Relaxed point defects in CuInO2 (R-3m)

Each is one defect in a periodic cell, named by the atoms that it adds and removes. Nearby atoms may have rearranged, and its site needn't be the most stable one. Unless it was free, the lattice is the bulk crystal's, which may come from another functional.

One interstitial O atom (Cu16In16O33, charge -1, atomic moments summing to 1 μB), loosely relaxed in r2SCAN:
65
Lattice="6.6146 -3.8189 -5.7726 0 7.6378 -5.7726 6.6146 3.8189 5.7726" pbc="T T T"
O 6.548 3.79 -9.649
In 9.92 5.728 -8.635
In 4.961 2.864 -8.521
O 6.642 1.899 -7.558
O 4.966 4.803 -7.554
O 8.263 4.765 -7.587
Cu 8.266 4.764 -5.761
Cu 8.323 -0.908 -5.72
Cu 6.75 1.841 -5.728
Cu 9.792 1.826 -5.737
Cu 4.973 4.915 -5.727
Cu 11.58 4.907 -5.722
Cu 6.482 7.569 -5.735
Cu 10.052 7.572 -5.727
Cu 13.122 7.599 -5.748
O 4.998 -0.978 -3.983
O 1.655 4.824 -3.989
O 3.245 1.871 -3.873
O 6.66 1.916 -3.898
O 9.883 1.914 -3.906
O 4.981 4.812 -3.9
O 8.271 4.775 -3.926
O 11.569 4.808 -3.894
O 3.367 7.622 -3.858
O 6.592 7.607 -3.906
O 9.948 7.613 -3.9
O 8.281 -0.897 -3.845
In 3.324 -1.905 -2.907
In 6.623 -1.909 -2.892
In 4.973 0.952 -2.938
In 0.015 3.828 -2.904
In 3.302 3.826 -2.926
In 6.621 3.824 -2.856
In 9.921 3.821 -2.865
In 1.653 6.692 -2.898
In 8.269 6.683 -2.869
In 8.272 0.959 -2.759
In 4.964 6.683 -2.752
In 1.648 0.946 -2.455
O 4.961 2.864 -1.86
O 11.575 2.864 -1.851
O 8.266 8.595 -1.856
O 3.511 -0.087 -1.817
O 6.592 -0.007 -1.791
O 9.95 -0.004 -1.78
O 8.275 2.9 -1.753
O 1.67 3.055 -1.823
O 3.286 5.715 -1.797
O 6.648 5.718 -1.761
O 9.894 5.714 -1.768
O 4.972 8.619 -1.777
O 1.608 0.844 -0.239
Cu 3.385 0.032 0.045
Cu 4.893 2.827 -0.04
Cu 11.595 2.85 -0.026
Cu 8.267 8.629 -0.034
Cu 8.287 3.029 0.09
Cu 6.745 5.658 0.079
Cu 9.785 5.651 0.07
O 4.912 2.835 1.781
O 8.272 2.94 1.924
O 6.675 5.695 1.912
In 6.598 1.907 2.836
In 4.945 4.769 2.831
O 6.399 3.709 3.94
